Relaxed structures from a DFT study of Mg on Al's site next to Si on Al's site in AlN (P63mc)

They can include metastable forms and reference structures, such as a clean host or a free molecule. Learned potentials proposed many of the starting structures, and made any amorphous part.

A periodic cell (Al148MgN150Si, charge +1, net moment 1 μB), relaxed in HSE06:
300
Lattice="15.5237 0 0 -7.7618 13.4439 0 0 0 14.9044" pbc="T T T"
Al 9.305 1.806 -0.001
Al 12.437 1.785 0.004
Al 10.874 4.487 0.001
Al -3.109 7.16 -0.001
Al 4.65 9.848 0.001
Al 7.763 9.859 -0.001
Al 6.224 12.568 0.006
N 3.119 12.548 1.784
N -0.001 1.795 1.895
N 3.101 1.795 1.896
N 6.199 1.805 1.897
N 9.325 1.798 1.894
N 12.421 1.789 1.893
N -1.553 4.479 1.894
N 1.55 4.483 1.895
N 4.652 4.487 1.897
N 7.764 4.48 1.894
N 10.872 4.482 1.898
N -3.106 7.163 1.898
N 0.001 7.171 1.894
N 3.105 7.167 1.896
N 6.208 7.172 1.893
N 9.315 7.169 1.896
N -1.558 9.846 1.899
N -4.659 9.858 1.896
N 1.56 9.852 1.89
N 4.655 9.863 1.892
N 7.76 9.861 1.896
N -6.219 12.551 1.896
N -3.121 12.551 1.897
N 6.211 12.552 1.895
N -0.001 12.55 2.096
Al 1.551 0.899 2.484
Al 4.649 0.901 2.483
Al 10.873 0.913 2.475
Al 13.979 0.902 2.489
Al 7.754 0.973 2.493
Al 0.001 3.587 2.484
Al 3.102 3.587 2.483
Al 6.202 3.599 2.482
Al 9.32 3.6 2.483
Al 12.422 3.59 2.484
Al -1.552 6.272 2.482
Al 1.551 6.272 2.483
Al 4.658 6.274 2.484
Al 7.762 6.275 2.48
Al 10.866 6.275 2.486
Al 3.112 8.948 2.486
Al -3.115 8.951 2.484
Al -0.004 8.956 2.482
Al 6.214 8.959 2.483
Al 9.313 8.961 2.482
Al -1.622 11.614 2.491
Al 1.605 11.61 2.481
Al 4.684 11.643 2.476
Al 7.765 11.65 2.487
Al -4.673 11.65 2.482
N 1.55 0.896 4.381
N 4.656 0.897 4.381
N 7.762 0.9 4.382
N 10.868 0.884 4.363
N 13.971 0.896 4.38
N -0.001 3.585 4.381
N 3.104 3.587 4.38
N 6.209 3.587 4.38
N 9.316 3.583 4.379
N 12.418 3.582 4.38
N -1.552 6.273 4.379
N 1.553 6.275 4.38
N 4.657 6.276 4.381
N 7.761 6.274 4.378
N 10.866 6.273 4.382
N -3.106 8.962 4.381
N 0.003 8.965 4.379
N 3.105 8.964 4.379
N 6.207 8.966 4.378
N 9.312 8.963 4.38
N -4.66 11.652 4.38
N -1.553 11.651 4.383
N 1.566 11.657 4.365
N 4.647 11.658 4.364
N 7.758 11.652 4.381
Al 0.001 1.795 4.97
Al 3.101 1.795 4.967
Al 6.199 1.799 4.973
Al 9.322 1.796 4.97
Al 12.422 1.793 4.967
Al -1.552 4.481 4.968
Al 1.552 4.482 4.968
Al 4.655 4.484 4.968
Al 7.761 4.483 4.968
Al 10.868 4.483 4.969
Al -3.105 7.168 4.968
Al 0 7.167 4.968
Al 3.105 7.167 4.97
Al 6.21 7.171 4.968
Al 9.313 7.17 4.968
Al -1.553 9.849 4.972
Al -4.66 9.858 4.968
Al 1.554 9.85 4.97
Al 4.657 9.858 4.967
Al 7.762 9.858 4.969
Al -6.212 12.549 4.969
Al 0 12.55 4.965
Al 6.21 12.55 4.968
Al -3.115 12.553 4.972
Al 3.113 12.553 4.986
N -0.002 1.792 6.866
N 3.105 1.793 6.864
N 6.213 1.791 6.867
N 9.315 1.789 6.864
N 12.416 1.79 6.862
N -1.553 4.481 6.865
N 1.552 4.482 6.865
N 4.657 4.482 6.864
N 7.763 4.481 6.864
N 10.867 4.479 6.865
N -3.104 7.17 6.864
N 0 7.172 6.864
N 3.104 7.173 6.866
N 6.21 7.172 6.865
N 9.314 7.17 6.864
N -4.658 9.859 6.864
N -1.551 9.862 6.867
N 1.553 9.865 6.864
N 4.657 9.862 6.862
N 7.761 9.859 6.866
N -6.211 12.548 6.865
N -3.102 12.547 6.866
N 0.003 12.547 6.859
N 3.103 12.547 6.873
N 6.206 12.547 6.863
Al 1.553 0.897 7.452
Al 4.655 0.897 7.452
Al 7.762 0.894 7.46
Al 10.868 0.9 7.456
Al 13.971 0.897 7.453
Al 0 3.586 7.452
Al 3.104 3.586 7.451
Al 6.21 3.587 7.452
Al 9.314 3.586 7.452
Al 12.419 3.585 7.452
Al -1.553 6.274 7.452
Al 1.552 6.274 7.452
Al 4.658 6.274 7.451
Al 7.762 6.274 7.452
Al 10.866 6.274 7.45
Al -3.107 8.962 7.451
Al 0 8.962 7.453
Al 3.106 8.964 7.453
Al 6.21 8.962 7.452
Al 9.314 8.962 7.451
Al 4.661 11.649 7.456
Al -4.659 11.65 7.452
Al -1.551 11.653 7.459
Al 1.547 11.652 7.463
Al 7.762 11.651 7.452
N 1.552 0.897 9.349
N 4.657 0.896 9.347
N 0 3.586 9.349
N 3.105 3.585 9.348
N 6.211 3.585 9.348
N -1.552 6.274 9.349
N 1.552 6.275 9.349
N 4.658 6.275 9.348
N 7.762 6.273 9.35
N 10.866 6.273 9.347
N -3.105 8.963 9.347
N 9.314 8.963 9.349
N -4.657 11.651 9.348
N 7.764 0.891 9.362
N 10.868 0.898 9.351
N 13.97 0.896 9.353
N 9.314 3.583 9.35
N 12.42 3.583 9.351
N 0.002 8.964 9.35
N 3.106 8.966 9.353
N 6.208 8.964 9.352
N -1.547 11.655 9.359
N 1.548 11.653 9.361
N 4.66 11.65 9.351
N 7.76 11.652 9.35
Al 0.002 1.794 9.933
Al 3.104 1.794 9.935
Al 6.206 1.795 9.935
Al 9.316 1.794 9.938
Al 12.42 1.794 9.938
Al -1.552 4.482 9.935
Al 1.553 4.482 9.934
Al 4.657 4.481 9.933
Al 7.762 4.481 9.936
Al 10.867 4.482 9.933
Al -3.105 7.17 9.933
Al 0 7.169 9.936
Al 3.105 7.168 9.933
Al 6.21 7.169 9.935
Al 9.315 7.17 9.934
Al -4.657 9.859 9.935
Al -1.554 9.856 9.935
Al 1.552 9.856 9.939
Al 4.659 9.858 9.938
Al 7.764 9.858 9.934
Al -6.209 12.549 9.934
Al -3.108 12.549 9.935
Al 3.108 12.549 9.919
Al 6.212 12.548 9.936
Al -0.001 12.547 9.967
N -0.001 1.793 11.832
N 3.103 1.794 11.833
N 6.204 1.797 11.828
N 9.329 1.791 11.84
N 12.415 1.788 11.846
N -1.554 4.48 11.834
N 1.552 4.482 11.832
N 4.655 4.483 11.83
N 7.765 4.479 11.836
N 10.869 4.481 11.83
N -3.105 7.167 11.83
N 0.001 7.172 11.835
N 3.106 7.169 11.83
N 6.21 7.172 11.834
N 9.315 7.17 11.832
N -1.554 9.85 11.828
N -4.657 9.859 11.833
N 1.557 9.859 11.842
N 4.658 9.868 11.846
N 7.762 9.859 11.833
N -6.214 12.549 11.832
N 3.116 12.55 11.813
N 6.206 12.547 11.842
N -3.112 12.551 11.829
N 0.009 12.543 11.891
Al 1.553 0.897 12.417
Al 4.655 0.897 12.42
Al 7.758 0.923 12.431
Al 10.869 0.882 12.399
Al 13.978 0.899 12.416
Al 0.001 3.587 12.416
Al 3.104 3.586 12.417
Al 6.206 3.589 12.42
Al 9.32 3.589 12.419
Al 12.418 3.587 12.416
Al -1.554 6.274 12.417
Al 1.553 6.273 12.417
Al 4.658 6.273 12.416
Al 7.763 6.274 12.418
Al 10.867 6.274 12.416
Al -3.108 8.957 12.419
Al -0.003 8.963 12.418
Al 3.109 8.953 12.417
Al 6.214 8.963 12.417
Al 9.315 8.961 12.418
Al -1.577 11.636 12.431
Al 1.589 11.647 12.408
Al 7.764 11.649 12.415
Al -4.663 11.651 12.42
Al 4.654 11.659 12.4
N 10.874 0.781 14.35
N 1.548 0.897 14.316
N 4.653 0.897 14.319
N 13.975 0.899 14.316
N 7.761 1.025 14.303
N -0.002 3.586 14.315
N 3.101 3.588 14.317
N 6.198 3.609 14.316
N 9.338 3.589 14.318
N 12.412 3.566 14.317
N -1.552 6.272 14.317
N 1.552 6.275 14.316
N 4.658 6.278 14.314
N 7.763 6.276 14.316
N 10.866 6.269 14.315
N -3.119 8.938 14.317
N 3.121 8.944 14.315
N 0.012 8.981 14.32
N 6.203 8.978 14.317
N 9.308 8.961 14.316
N -4.688 11.649 14.317
N -1.658 11.584 14.306
N 1.763 11.64 14.328
N 4.6 11.709 14.349
N 7.741 11.651 14.316
Mg 0.006 12.549 14.772
Al 0.007 1.8 14.902
Al 3.102 1.795 14.901
Al 6.199 1.818 14.896
Al -1.552 4.478 14.9
Al 1.55 4.483 14.901
Al 4.651 4.49 14.902
Al 7.764 4.481 14.897
Al 0.001 7.173 14.899
Al 3.108 7.157 14.902
Al 6.209 7.172 14.899
Al 9.315 7.169 14.901
Al -1.576 9.841 14.899
Al 1.586 9.838 14.899
Al -4.661 9.856 14.899
Al -3.13 12.541 14.896
Si 3.133 12.533 14.9
Al -6.223 12.55 14.901

A periodic cell (Al148MgN150Si), relaxed in HSE06:
300
Lattice="15.5237 0 0 -7.7618 13.4439 0 0 0 14.9044" pbc="T T T"
Al 0.006 1.799 0
Al 9.289 1.795 0.002
Al 12.43 1.781 0.006
Al 1.55 4.483 -0.001
Al 4.653 4.487 0.001
Al 10.87 4.484 0.005
Al -3.108 7.164 0.002
Al 3.106 7.162 0.001
Al 9.315 7.169 -0.001
Al 1.58 9.856 0.002
Al 4.646 9.851 0.003
Al 7.763 9.86 0.002
Al -6.219 12.55 0
Al 6.219 12.567 0.01
N 3.114 12.545 1.785
N -0.002 1.794 1.898
N 3.102 1.794 1.898
N 6.207 1.798 1.899
N 9.319 1.792 1.897
N 12.419 1.788 1.895
N -1.554 4.48 1.896
N 1.55 4.483 1.898
N 4.654 4.485 1.899
N 7.763 4.481 1.895
N 10.869 4.481 1.901
N -3.106 7.167 1.9
N 0 7.173 1.896
N 3.105 7.17 1.899
N 6.208 7.173 1.895
N 9.314 7.17 1.897
N -4.659 9.858 1.897
N -1.556 9.855 1.901
N 1.559 9.86 1.896
N 4.656 9.862 1.894
N 7.76 9.86 1.898
N -6.216 12.549 1.898
N -3.111 12.548 1.899
N 6.209 12.551 1.898
N 0.003 12.548 2.025
Al 1.554 0.897 2.484
Al 4.659 0.894 2.48
Al 7.755 0.891 2.494
Al 10.862 0.906 2.472
Al 13.976 0.9 2.489
Al 0 3.587 2.485
Al 3.104 3.585 2.483
Al 6.208 3.584 2.482
Al 9.314 3.586 2.483
Al 12.419 3.588 2.485
Al -1.552 6.275 2.482
Al 1.551 6.275 2.484
Al 4.657 6.274 2.485
Al 7.762 6.272 2.481
Al 10.866 6.274 2.486
Al -3.105 8.963 2.483
Al -0.004 8.967 2.481
Al 3.103 8.959 2.487
Al 6.212 8.961 2.484
Al 9.316 8.962 2.483
Al 1.533 11.648 2.487
Al 4.669 11.646 2.476
Al -4.657 11.653 2.481
Al -1.551 11.654 2.492
Al 7.765 11.65 2.487
N 1.55 0.897 4.382
N 4.656 0.897 4.382
N 7.762 0.914 4.397
N 10.868 0.883 4.365
N 13.971 0.897 4.382
N -0.001 3.585 4.382
N 3.103 3.587 4.381
N 6.208 3.59 4.382
N 9.317 3.586 4.381
N 12.418 3.582 4.381
N -1.552 6.273 4.381
N 1.552 6.275 4.382
N 4.657 6.276 4.383
N 7.761 6.275 4.38
N 10.865 6.273 4.383
N -3.108 8.959 4.383
N 0.003 8.965 4.381
N 3.108 8.96 4.382
N 6.208 8.965 4.38
N 9.312 8.962 4.381
N -1.566 11.643 4.398
N 1.58 11.648 4.383
N -4.663 11.651 4.381
N 4.651 11.657 4.366
N 7.758 11.651 4.383
Al 0 12.549 4.934
Al 0.001 1.794 4.97
Al 3.105 1.793 4.965
Al 6.207 1.797 4.97
Al 9.313 1.793 4.967
Al 12.418 1.79 4.965
Al -1.553 4.482 4.969
Al 1.552 4.482 4.968
Al 4.656 4.482 4.967
Al 7.761 4.481 4.966
Al 10.866 4.482 4.968
Al -3.105 7.17 4.967
Al 0 7.172 4.967
Al 3.105 7.169 4.969
Al 6.209 7.17 4.968
Al 9.313 7.17 4.968
Al -4.658 9.859 4.966
Al -1.556 9.858 4.97
Al 1.556 9.858 4.969
Al 4.655 9.859 4.966
Al 7.762 9.858 4.969
Al -6.211 12.548 4.968
Al -3.108 12.547 4.969
Al 3.107 12.546 4.985
Al 6.209 12.549 4.966
N 0.003 12.547 6.848
N -0.002 1.793 6.867
N 3.102 1.794 6.863
N 6.208 1.795 6.868
N 9.319 1.793 6.865
N 12.418 1.792 6.862
N -1.553 4.481 6.866
N 1.551 4.482 6.866
N 4.656 4.483 6.865
N 7.762 4.482 6.864
N 10.867 4.481 6.866
N -3.105 7.169 6.865
N 0 7.169 6.864
N 3.104 7.172 6.867
N 6.209 7.172 6.866
N 9.313 7.17 6.866
N -4.659 9.859 6.864
N -1.553 9.856 6.869
N 1.554 9.859 6.866
N 4.657 9.862 6.863
N 7.76 9.859 6.867
N -6.212 12.548 6.865
N -3.108 12.549 6.867
N 3.108 12.549 6.875
N 6.207 12.548 6.864
Al 4.655 0.897 7.449
Al 7.762 0.892 7.444
Al -3.106 8.962 7.45
Al -1.549 11.654 7.443
Al 1.545 11.653 7.448
Al 1.553 0.897 7.451
Al 10.867 0.9 7.454
Al 13.97 0.897 7.452
Al 0 3.586 7.452
Al 3.104 3.585 7.451
Al 6.209 3.586 7.45
Al 9.314 3.585 7.451
Al 12.419 3.585 7.452
Al -1.553 6.275 7.452
Al 1.551 6.275 7.452
Al 4.657 6.274 7.452
Al 7.762 6.273 7.452
Al 10.866 6.274 7.451
Al 0 8.962 7.451
Al 3.105 8.964 7.453
Al 6.209 8.963 7.453
Al 9.315 8.963 7.452
Al 4.66 11.65 7.456
Al -4.658 11.651 7.45
Al 7.762 11.652 7.452
N 1.551 0.897 9.349
N 4.654 0.898 9.342
N 7.763 0.893 9.348
N 10.869 0.899 9.347
N 3.104 3.586 9.348
N 6.21 3.588 9.346
N 9.314 3.585 9.349
N -1.552 6.274 9.35
N 1.552 6.275 9.35
N 4.657 6.275 9.35
N 10.866 6.273 9.348
N -3.108 8.962 9.345
N 0.002 8.962 9.347
N 9.313 8.963 9.35
N -4.661 11.65 9.346
N -1.55 11.654 9.346
N 1.549 11.652 9.348
N 13.969 0.896 9.354
N -0.001 3.586 9.351
N 12.419 3.583 9.352
N 7.761 6.274 9.351
N 3.107 8.965 9.353
N 6.208 8.964 9.353
N 4.661 11.65 9.351
N 7.76 11.652 9.351
Al 0.001 1.794 9.935
Al 3.106 1.793 9.935
Al 6.207 1.793 9.928
Al 9.314 1.792 9.933
Al 12.418 1.793 9.939
Al -1.553 4.483 9.936
Al 1.553 4.482 9.936
Al 4.657 4.481 9.935
Al 7.761 4.48 9.937
Al 10.865 4.482 9.935
Al -3.106 7.171 9.935
Al -0.001 7.172 9.937
Al 3.104 7.17 9.935
Al 6.209 7.169 9.937
Al 9.314 7.17 9.936
Al -4.656 9.86 9.936
Al -1.554 9.859 9.929
Al 1.55 9.86 9.935
Al 4.657 9.859 9.94
Al 7.763 9.859 9.936
Al -6.208 12.548 9.935
Al -3.106 12.549 9.929
Al 3.104 12.548 9.915
Al 6.21 12.548 9.938
Al -0.002 12.548 9.952
N -0.002 1.793 11.833
N 3.102 1.795 11.833
N 6.201 1.797 11.817
N 9.329 1.791 11.83
N 12.415 1.788 11.846
N -1.555 4.48 11.836
N 1.551 4.483 11.834
N 4.655 4.484 11.831
N 7.764 4.479 11.836
N 10.868 4.482 11.832
N -3.106 7.168 11.831
N 0 7.172 11.836
N 3.105 7.171 11.832
N 6.209 7.173 11.836
N 9.314 7.17 11.834
N -1.554 9.849 11.818
N -4.658 9.859 11.834
N 1.555 9.862 11.836
N 4.656 9.868 11.847
N 7.761 9.86 11.834
N -6.215 12.549 11.833
N 6.205 12.547 11.843
N -3.114 12.552 11.818
N 3.114 12.551 11.806
N 0.007 12.544 11.86
Al 1.554 0.897 12.419
Al 4.658 0.895 12.418
Al 7.756 0.915 12.43
Al 10.863 0.88 12.399
Al 13.975 0.899 12.419
Al 0.001 3.587 12.419
Al 3.105 3.586 12.42
Al 6.206 3.583 12.421
Al 9.317 3.583 12.421
Al 12.416 3.586 12.419
Al -1.554 6.276 12.419
Al 1.551 6.275 12.42
Al 4.656 6.273 12.42
Al 7.763 6.272 12.42
Al 10.867 6.274 12.419
Al -3.104 8.962 12.421
Al -0.004 8.97 12.418
Al 3.102 8.959 12.421
Al 6.212 8.964 12.42
Al 9.316 8.963 12.42
Al -1.571 11.641 12.43
Al -4.657 11.654 12.421
Al 1.577 11.655 12.414
Al 4.647 11.662 12.403
Al 7.763 11.651 12.419
N 10.873 0.781 14.347
N 1.547 0.898 14.318
N 4.653 0.897 14.316
N 13.974 0.899 14.318
N 7.759 1.023 14.277
N -0.002 3.586 14.317
N 3.1 3.588 14.318
N 6.197 3.607 14.317
N 9.338 3.586 14.319
N 12.412 3.566 14.319
N -1.552 6.272 14.319
N 1.551 6.276 14.318
N 4.656 6.278 14.317
N 7.762 6.276 14.318
N 10.866 6.269 14.318
N -3.118 8.939 14.317
N 3.117 8.947 14.317
N 0.012 8.983 14.318
N 6.202 8.979 14.319
N 9.308 8.962 14.318
N -1.658 11.586 14.279
N 1.761 11.642 14.31
N -4.688 11.651 14.317
N 7.741 11.652 14.318
N 4.599 11.71 14.35
Al 3.107 1.792 14.902
Al 6.211 1.807 14.897
Al -1.553 4.479 14.903
Al 7.763 4.476 14.898
Al 0.001 7.18 14.902
Al 6.208 7.172 14.902
Al -4.657 9.859 14.9
Al -1.573 9.861 14.901
Al -3.113 12.535 14.897
Si 3.119 12.53 14.903
Mg -0.006 12.556 14.891

A periodic cell (Al148MgN150Si, charge +1, net moment 1 μB), relaxed in DD-r2SCAN (23.6% exact exchange):
300
Lattice="15.468 0 0 -7.734 13.3956 0 0 0 14.8518" pbc="T T T"
Al 0.006 1.793 -0.001
Al 9.271 1.8 0
Al 12.392 1.779 0.005
Al 10.834 4.471 0.002
Al -3.099 7.134 0
Al 3.096 7.131 -0.001
Al 4.634 9.813 0.002
Al 7.735 9.823 0
Al 6.201 12.522 0.007
N 3.108 12.503 1.78
N -0.002 1.788 1.89
N 3.089 1.788 1.89
N 6.176 1.798 1.891
N 9.292 1.791 1.888
N 12.376 1.782 1.887
N -1.547 4.463 1.888
N 1.544 4.466 1.889
N 4.635 4.47 1.891
N 7.735 4.464 1.888
N 10.833 4.466 1.892
N -3.095 7.137 1.892
N 0 7.145 1.888
N 3.093 7.141 1.89
N 6.186 7.146 1.888
N 9.281 7.143 1.89
N -4.642 9.823 1.89
N -1.552 9.81 1.892
N 1.555 9.816 1.884
N 4.638 9.827 1.886
N 7.732 9.825 1.891
N -6.197 12.506 1.89
N -3.11 12.506 1.891
N 6.188 12.507 1.889
N 0 12.505 2.09
Al 1.545 0.896 2.476
Al 4.632 0.897 2.475
Al 10.833 0.91 2.468
Al 13.929 0.899 2.481
Al 7.726 0.977 2.487
Al 0.001 3.574 2.476
Al 3.09 3.574 2.475
Al 6.179 3.587 2.475
Al 9.286 3.588 2.476
Al 12.377 3.577 2.477
Al -1.547 6.249 2.474
Al 1.545 6.249 2.475
Al 4.641 6.251 2.477
Al 7.734 6.253 2.472
Al 10.827 6.252 2.478
Al -3.104 8.917 2.476
Al -0.004 8.923 2.475
Al 3.101 8.914 2.479
Al 6.192 8.927 2.475
Al 9.28 8.929 2.475
Al -4.657 11.608 2.474
Al -1.623 11.569 2.485
Al 1.606 11.565 2.475
Al 4.669 11.601 2.469
Al 7.737 11.608 2.479
N 10.828 0.881 4.349
N 1.559 11.616 4.348
N 4.63 11.616 4.349
N 1.545 0.893 4.366
N 4.639 0.894 4.367
N 7.734 0.896 4.365
N 13.921 0.893 4.366
N -0.001 3.572 4.366
N 3.093 3.573 4.366
N 6.187 3.573 4.365
N 9.282 3.569 4.365
N 12.373 3.569 4.365
N -1.547 6.251 4.365
N 1.547 6.253 4.365
N 4.64 6.254 4.366
N 7.733 6.251 4.364
N 10.826 6.25 4.367
N -3.094 8.93 4.366
N 0.002 8.933 4.364
N 3.093 8.932 4.364
N 6.184 8.933 4.364
N 9.279 8.93 4.365
N -4.643 11.61 4.365
N -1.547 11.609 4.366
N 7.729 11.61 4.367
Al 0.001 1.788 4.954
Al 3.09 1.789 4.951
Al 6.177 1.792 4.957
Al 9.287 1.789 4.954
Al 12.377 1.787 4.951
Al -1.546 4.465 4.952
Al 1.546 4.466 4.951
Al 4.638 4.467 4.952
Al 7.733 4.467 4.952
Al 10.829 4.466 4.953
Al -3.094 7.142 4.952
Al 0 7.142 4.951
Al 3.093 7.142 4.953
Al 6.187 7.145 4.952
Al 9.279 7.144 4.951
Al -4.643 9.823 4.952
Al -1.548 9.815 4.956
Al 1.547 9.816 4.955
Al 4.64 9.823 4.951
Al 7.734 9.823 4.953
Al -6.19 12.504 4.953
Al -3.103 12.508 4.956
Al -0.001 12.505 4.952
Al 3.101 12.507 4.97
Al 6.188 12.505 4.951
N -0.002 1.786 6.843
N 3.093 1.786 6.84
N 6.19 1.784 6.844
N 9.281 1.782 6.841
N 12.372 1.784 6.839
N -1.548 4.465 6.842
N 1.546 4.466 6.841
N 4.64 4.466 6.841
N 7.735 4.465 6.841
N 10.827 4.463 6.842
N -3.093 7.144 6.841
N 0 7.146 6.841
N 3.093 7.147 6.843
N 6.187 7.146 6.842
N 9.28 7.144 6.841
N -4.641 9.824 6.84
N -1.546 9.826 6.844
N 1.547 9.829 6.841
N 4.64 9.826 6.839
N 7.732 9.824 6.842
N -6.188 12.503 6.842
N -3.091 12.501 6.843
N 0.003 12.502 6.837
N 3.091 12.502 6.849
N 6.184 12.502 6.84
Al 1.547 0.894 7.427
Al 4.638 0.894 7.427
Al 7.734 0.891 7.436
Al 10.828 0.897 7.432
Al 13.921 0.893 7.428
Al 0 3.573 7.427
Al 3.093 3.573 7.426
Al 6.187 3.574 7.427
Al 9.28 3.573 7.428
Al 12.374 3.572 7.427
Al -1.547 6.251 7.426
Al 1.546 6.251 7.426
Al 4.641 6.252 7.426
Al 7.734 6.252 7.427
Al 10.827 6.252 7.425
Al -3.096 8.93 7.426
Al -0.001 8.93 7.428
Al 3.095 8.931 7.428
Al 6.187 8.93 7.427
Al 9.281 8.93 7.426
Al -4.642 11.608 7.427
Al -1.546 11.611 7.435
Al 1.542 11.61 7.439
Al 4.644 11.607 7.431
Al 7.734 11.609 7.426
N 1.546 0.893 9.317
N 4.64 0.893 9.315
N 7.736 0.887 9.331
N 10.829 0.895 9.319
N 13.919 0.892 9.321
N -0.001 3.573 9.317
N 3.093 3.572 9.316
N 6.188 3.573 9.316
N 9.28 3.57 9.318
N 12.375 3.57 9.319
N -1.546 6.251 9.317
N 1.546 6.252 9.317
N 4.641 6.252 9.316
N 7.734 6.251 9.318
N 10.827 6.25 9.315
N -3.094 8.93 9.315
N 0.002 8.931 9.318
N 3.094 8.933 9.321
N 6.185 8.931 9.32
N 9.28 8.93 9.317
N -4.641 11.609 9.316
N -1.542 11.613 9.328
N 1.542 11.611 9.33
N 4.643 11.608 9.319
N 7.732 11.61 9.318
Al 0.002 1.788 9.899
Al 3.093 1.787 9.901
Al 6.183 1.788 9.901
Al 9.282 1.788 9.905
Al 12.375 1.788 9.904
Al -1.546 4.466 9.901
Al 1.547 4.465 9.9
Al 4.639 4.465 9.899
Al 7.733 4.465 9.902
Al 10.828 4.466 9.899
Al -3.094 7.144 9.899
Al 0 7.143 9.902
Al 3.094 7.142 9.899
Al 6.187 7.143 9.901
Al 9.281 7.144 9.9
Al -4.641 9.823 9.901
Al -1.549 9.82 9.901
Al 1.546 9.82 9.905
Al 4.642 9.823 9.904
Al 7.735 9.823 9.9
Al -6.187 12.503 9.9
Al -3.097 12.504 9.902
Al -0.002 12.502 9.934
Al 3.096 12.504 9.886
Al 6.19 12.503 9.902
N -0.001 1.787 11.791
N 3.091 1.788 11.792
N 6.181 1.791 11.787
N 9.295 1.785 11.8
N 12.371 1.781 11.805
N -1.548 4.463 11.793
N 1.546 4.466 11.791
N 4.638 4.467 11.789
N 7.736 4.463 11.795
N 10.83 4.465 11.79
N -3.094 7.141 11.789
N 0 7.146 11.795
N 3.094 7.143 11.789
N 6.187 7.147 11.794
N 9.281 7.144 11.791
N -4.641 9.823 11.793
N -1.549 9.814 11.787
N 1.551 9.823 11.801
N 4.641 9.832 11.805
N 7.734 9.824 11.792
N -6.193 12.504 11.791
N -3.102 12.506 11.788
N 3.105 12.505 11.772
N 6.184 12.502 11.801
N 0.008 12.498 11.854
Al 1.547 0.894 12.374
Al 4.638 0.894 12.376
Al 7.729 0.922 12.389
Al 10.83 0.879 12.356
Al 13.927 0.896 12.373
Al 0.001 3.574 12.373
Al 3.093 3.573 12.375
Al 6.183 3.577 12.377
Al 9.286 3.577 12.376
Al 12.373 3.574 12.373
Al -1.548 6.251 12.374
Al 1.547 6.25 12.374
Al 4.641 6.25 12.374
Al 7.735 6.251 12.375
Al 10.828 6.251 12.373
Al -3.098 8.924 12.376
Al -0.003 8.931 12.375
Al 3.097 8.921 12.375
Al 6.191 8.93 12.374
Al 9.281 8.929 12.375
Al -4.647 11.609 12.377
Al -1.575 11.593 12.389
Al 1.583 11.604 12.365
Al 4.638 11.617 12.357
Al 7.735 11.608 12.373
N 10.835 0.778 14.3
N 1.542 0.894 14.266
N 4.636 0.894 14.269
N 13.925 0.895 14.266
N 7.733 1.021 14.254
N -0.002 3.573 14.265
N 3.09 3.575 14.267
N 6.176 3.596 14.267
N 9.304 3.576 14.269
N 12.368 3.553 14.268
N -1.547 6.249 14.267
N 10.827 6.246 14.266
N 1.546 6.253 14.266
N 4.641 6.255 14.265
N 7.734 6.254 14.267
N -3.108 8.906 14.267
N 0.011 8.948 14.27
N 3.109 8.913 14.266
N 6.18 8.946 14.267
N 9.274 8.929 14.267
N -1.653 11.542 14.256
N -4.672 11.608 14.267
N 1.756 11.598 14.279
N 7.713 11.609 14.266
N 4.583 11.667 14.3
Mg 0.004 12.504 14.702
Al 3.091 1.788 14.849
Al 6.177 1.811 14.844
Al -1.547 4.462 14.849
Al 1.544 4.466 14.85
Al 7.735 4.465 14.845
Al 0.001 7.147 14.848
Al 6.186 7.146 14.848
Al 9.282 7.143 14.85
Al -4.645 9.821 14.847
Al -1.57 9.806 14.847
Al 1.579 9.802 14.848
Al -6.2 12.505 14.85
Al -3.118 12.495 14.843
Si 3.121 12.488 14.849
Al 4.634 4.473 14.85
